Relaxed structures from a DFT study of the reaction Ga (adatom) + In (top layer) → Ga (top layer) + In (adatom) (an adatom's exchange into the top layer) on clean InAs(110)

They can include metastable forms and reference structures, such as a clean host or a free molecule. Learned potentials proposed many of the starting structures, and made any amorphous part.

A slab (As30GaH12In30, net moment 1 μB), relaxed in r2SCAN+rVV10 with the first 24 atoms held:
73
Lattice="12.9031 0 0 0 12.1652 0 0 0 25" pbc="T T F"
H 0 1.01 6
H 4.301 1.01 6
H 8.602 1.01 6
H 0 7.093 6
H 4.301 7.093 6
H 8.602 7.093 6
H 2.151 3.679 6.18
H 6.452 3.679 6.18
H 10.753 3.679 6.18
H 2.151 9.761 6.18
H 6.452 9.761 6.18
H 10.753 9.761 6.18
In 0 0 7.429
In 4.301 0 7.429
In 8.602 0 7.429
As 2.151 4.562 7.429
As 6.452 4.562 7.429
As 10.753 4.562 7.429
In 0 6.083 7.429
In 4.301 6.083 7.429
In 8.602 6.083 7.429
As 2.151 10.645 7.429
As 6.452 10.645 7.429
As 10.753 10.645 7.429
In 6.452 2.946 9.532
In 2.141 2.957 9.543
In 10.762 2.956 9.543
In 2.146 9.031 9.537
In 6.452 9.015 9.513
In 10.757 9.031 9.537
As 0 1.421 9.612
As 4.292 1.437 9.598
As 8.611 1.437 9.598
As 0 7.499 9.614
As 4.295 7.503 9.61
As 8.608 7.503 9.61
As 6.452 10.585 11.644
As 6.451 4.42 11.72
In 4.291 5.937 11.714
In 8.612 5.937 11.715
In 0 5.955 11.732
As 2.135 10.516 11.733
As 10.768 10.516 11.733
In 4.264 12.071 11.712
In 8.639 12.071 11.713
As 2.144 4.411 11.753
As 10.759 4.411 11.753
In 0 12.081 11.754
As 4.315 7.485 13.838
As 8.587 7.485 13.839
In 6.451 9.034 13.754
As 4.304 1.429 13.874
As 8.599 1.429 13.874
As 0 1.472 13.908
As 0 7.501 13.873
In 2.164 9.01 13.939
In 10.74 9.011 13.939
In 2.175 3.009 14.038
In 6.451 2.988 13.962
In 10.728 3.008 14.038
In 0 11.618 15.547
In 4.22 11.594 15.528
In 8.683 11.594 15.528
In 0 5.56 15.624
In 4.371 5.724 15.82
In 8.532 5.722 15.818
As 6.451 10.314 16.13
As 6.452 4.176 16.279
As 2.188 4.332 16.335
As 10.716 4.332 16.335
As 2.123 10.279 16.284
As 10.78 10.279 16.284
Ga 6.451 7.678 16.897

A slab (As30GaH12In30, net moment 1 μB), relaxed in r2SCAN+rVV10 with the first 24 atoms held:
73
Lattice="12.9031 0 0 0 12.1652 0 0 0 25" pbc="T T F"
H 0 1.01 6
H 4.301 1.01 6
H 8.602 1.01 6
H 0 7.093 6
H 4.301 7.093 6
H 8.602 7.093 6
H 2.151 3.679 6.18
H 6.452 3.679 6.18
H 10.753 3.679 6.18
H 2.151 9.761 6.18
H 6.452 9.761 6.18
H 10.753 9.761 6.18
In 0 0 7.429
In 4.301 0 7.429
In 8.602 0 7.429
As 2.151 4.562 7.429
As 6.452 4.562 7.429
As 10.753 4.562 7.429
In 0 6.083 7.429
In 4.301 6.083 7.429
In 8.602 6.083 7.429
As 2.151 10.645 7.429
As 6.452 10.645 7.429
As 10.753 10.645 7.429
In 2.137 2.949 9.536
In 6.464 2.949 9.537
In 10.753 2.961 9.543
In 2.152 9.024 9.528
In 6.45 9.024 9.528
In 10.753 9.036 9.539
As 4.301 1.444 9.59
As 8.612 1.425 9.608
As 12.893 1.424 9.608
As 4.301 7.499 9.61
As 8.606 7.506 9.611
As 12.9 7.506 9.611
As 2.132 4.416 11.733
As 6.47 4.418 11.733
In 4.3 5.911 11.697
In 8.61 5.962 11.725
In 12.895 5.962 11.725
As 2.145 10.543 11.697
As 6.457 10.544 11.697
As 10.753 10.513 11.737
In 4.301 12.067 11.693
In 8.615 12.069 11.736
In 12.891 12.068 11.736
As 10.753 4.415 11.752
As 4.302 1.497 13.811
As 4.301 7.44 13.827
As 0.024 1.415 13.906
As 8.578 1.414 13.906
As 0.013 7.501 13.876
As 8.588 7.501 13.876
In 2.187 9.005 13.853
In 6.415 9.006 13.852
In 10.752 9.005 13.941
In 10.752 2.928 13.989
In 2.15 3.024 14.013
In 6.453 3.025 14.012
In 4.297 11.704 15.477
In 0.013 5.528 15.593
In 8.59 5.528 15.594
In 8.638 11.541 15.551
In 12.868 11.542 15.551
In 4.302 5.792 15.974
As 2.245 10.288 16.219
As 6.352 10.291 16.217
As 2.159 4.269 16.328
As 6.444 4.268 16.328
As 10.753 4.254 16.288
As 10.753 10.225 16.311
Ga 4.305 8.475 16.847

A slab (As30GaH12In30, net moment 1 μB), relaxed in r2SCAN+rVV10 with the first 24 atoms held:
73
Lattice="12.9031 0 0 0 12.1652 0 0 0 25" pbc="T T F"
H 0 1.01 6
H 4.301 1.01 6
H 8.602 1.01 6
H 0 7.093 6
H 4.301 7.093 6
H 8.602 7.093 6
H 2.151 3.679 6.18
H 6.452 3.679 6.18
H 10.753 3.679 6.18
H 2.151 9.761 6.18
H 6.452 9.761 6.18
H 10.753 9.761 6.18
In 0 0 7.429
In 4.301 0 7.429
In 8.602 0 7.429
As 2.151 4.562 7.429
As 6.452 4.562 7.429
As 10.753 4.562 7.429
In 0 6.083 7.429
In 4.301 6.083 7.429
In 8.602 6.083 7.429
As 2.151 10.645 7.429
As 6.452 10.645 7.429
As 10.753 10.645 7.429
In 2.162 2.946 9.531
In 10.741 2.948 9.539
In 6.453 2.955 9.536
In 2.146 9.025 9.529
In 6.453 9.035 9.539
In 10.755 9.035 9.534
As 0.002 1.439 9.595
As 4.309 1.421 9.607
As 8.593 1.42 9.611
As 4.304 7.508 9.615
As 8.602 7.51 9.609
As 12.9 7.505 9.602
As 2.162 4.429 11.711
As 6.454 4.417 11.734
As 10.739 4.426 11.727
In 12.901 5.935 11.7
In 4.308 5.958 11.728
In 8.597 5.967 11.725
As 2.154 10.519 11.716
As 6.448 10.5 11.747
As 10.752 10.556 11.707
In 4.306 12.046 11.722
In 0.013 12.075 11.71
In 8.584 12.068 11.746
As 0.017 1.531 13.823
As 12.895 7.448 13.829
As 4.266 1.409 13.879
As 8.619 1.447 13.905
As 4.287 7.443 13.926
As 8.627 7.509 13.874
In 2.119 8.977 13.883
In 6.444 8.975 13.946
In 10.796 9.019 13.867
In 6.42 2.941 13.969
In 2.176 3.062 13.996
In 10.761 3.051 14.014
Ga 4.284 5.553 15.464
In 4.344 11.567 15.537
In 8.554 11.579 15.534
In 0.01 11.726 15.474
In 8.577 5.527 15.586
In 0.033 5.854 15.971
As 2.295 4.416 16.243
As 6.29 4.378 16.196
As 2.092 10.336 16.201
As 10.816 10.354 16.198
As 10.764 4.306 16.322
As 6.453 10.247 16.298
In 12.895 8.514 17.487
